Relaxed structures: Os(0001) on Ta2C(01−12) (anti-CdI2 structure)

The metal film is strained to fit the substrate, and the learned potential PET-MAD placed it. DFT then relaxed the substrate's upper half and the film's two nearest planes, with the rest of the film rigid.

The substrate's slab alone (20 C and 40 Ta atoms), relaxed in r2SCAN+rVV10:
60
Lattice="0 7.2948 0 -12.4113 0 0 0 0 27.305" pbc="T T F"
Ta -10.859 5.422 5.5
Ta -7.756 5.422 5.5
Ta -4.653 5.422 5.5
Ta -1.55 5.422 5.5
C -9.307 3.929 5.597
C -6.204 3.929 5.597
C -3.102 3.929 5.597
C 0.001 3.929 5.597
Ta -10.858 2.494 6.101
Ta -7.756 2.494 6.101
Ta -4.653 2.494 6.101
Ta -1.55 2.494 6.101
Ta -9.308 0.162 7.157
Ta -6.205 0.162 7.157
Ta -3.102 0.162 7.157
Ta 0.001 0.162 7.157
C -10.859 5.945 7.527
C -7.756 5.945 7.527
C -4.653 5.945 7.527
C -1.551 5.945 7.527
Ta -9.308 4.449 7.847
Ta -6.205 4.449 7.847
Ta -3.102 4.449 7.847
Ta 0.001 4.449 7.847
Ta -10.86 2.131 8.99
Ta -7.757 2.131 8.99
Ta -4.654 2.131 8.99
Ta -1.551 2.131 8.99
C -9.308 0.624 9.308
C -6.206 0.624 9.308
C -3.103 0.624 9.308
C 0 0.624 9.308
Ta -10.86 6.411 9.625
Ta -7.757 6.411 9.625
Ta -4.654 6.411 9.625
Ta -1.551 6.411 9.625
Ta -9.308 4.094 10.77
Ta -6.205 4.094 10.77
Ta -3.102 4.094 10.77
Ta 0.001 4.094 10.77
C -10.859 2.598 11.089
C -7.756 2.598 11.089
C -4.653 2.598 11.089
C -1.551 2.598 11.089
Ta -9.308 1.086 11.457
Ta -6.205 1.086 11.457
Ta -3.102 1.086 11.457
Ta 0 1.086 11.457
Ta -10.858 6.049 12.517
Ta -7.755 6.049 12.517
Ta -4.652 6.049 12.517
Ta -1.55 6.049 12.517
C -12.41 4.615 13.02
C -9.307 4.615 13.02
C -6.204 4.615 13.02
C -3.101 4.615 13.02
Ta -10.859 3.12 13.115
Ta -7.756 3.12 13.115
Ta -4.653 3.12 13.115
Ta -1.55 3.12 13.115

The strained film alone (56 Os atoms), relaxed in r2SCAN+rVV10:
56
Lattice="0 7.2948 0 -12.4113 0 0 0 0 27.305" pbc="T T F"
Os -3.875 0.217 15.47
Os -6.534 0.738 15.47
Os -9.194 1.259 15.47
Os -11.853 1.78 15.47
Os -2.102 2.301 15.47
Os -4.761 2.823 15.47
Os -7.421 3.344 15.47
Os -10.08 3.865 15.47
Os -0.329 4.386 15.47
Os -2.988 4.907 15.47
Os -5.648 5.428 15.47
Os -8.307 5.949 15.47
Os -10.967 6.47 15.47
Os -1.215 6.991 15.47
Os -12.146 0.221 17.554
Os -2.394 0.742 17.554
Os -5.054 1.263 17.554
Os -7.713 1.784 17.554
Os -10.373 2.305 17.554
Os -0.621 2.826 17.554
Os -3.281 3.347 17.554
Os -5.94 3.868 17.554
Os -8.6 4.389 17.554
Os -11.259 4.91 17.554
Os -1.508 5.431 17.554
Os -4.167 5.952 17.554
Os -6.827 6.473 17.554
Os -9.486 6.994 17.554
Os -3.876 0.22 19.705
Os -6.535 0.741 19.705
Os -9.195 1.262 19.705
Os -11.854 1.783 19.705
Os -2.102 2.304 19.705
Os -4.762 2.825 19.705
Os -7.422 3.346 19.705
Os -10.081 3.867 19.705
Os -0.33 4.388 19.705
Os -2.989 4.909 19.705
Os -5.649 5.43 19.705
Os -8.308 5.951 19.705
Os -10.968 6.473 19.705
Os -1.216 6.994 19.705
Os -12.15 0.22 21.861
Os -2.398 0.741 21.861
Os -5.058 1.262 21.861
Os -7.717 1.783 21.861
Os -10.377 2.304 21.861
Os -0.625 2.825 21.861
Os -3.285 3.346 21.861
Os -5.944 3.867 21.861
Os -8.604 4.388 21.861
Os -11.263 4.909 21.861
Os -1.512 5.43 21.861
Os -4.171 5.952 21.861
Os -6.831 6.473 21.861
Os -9.49 6.994 21.861
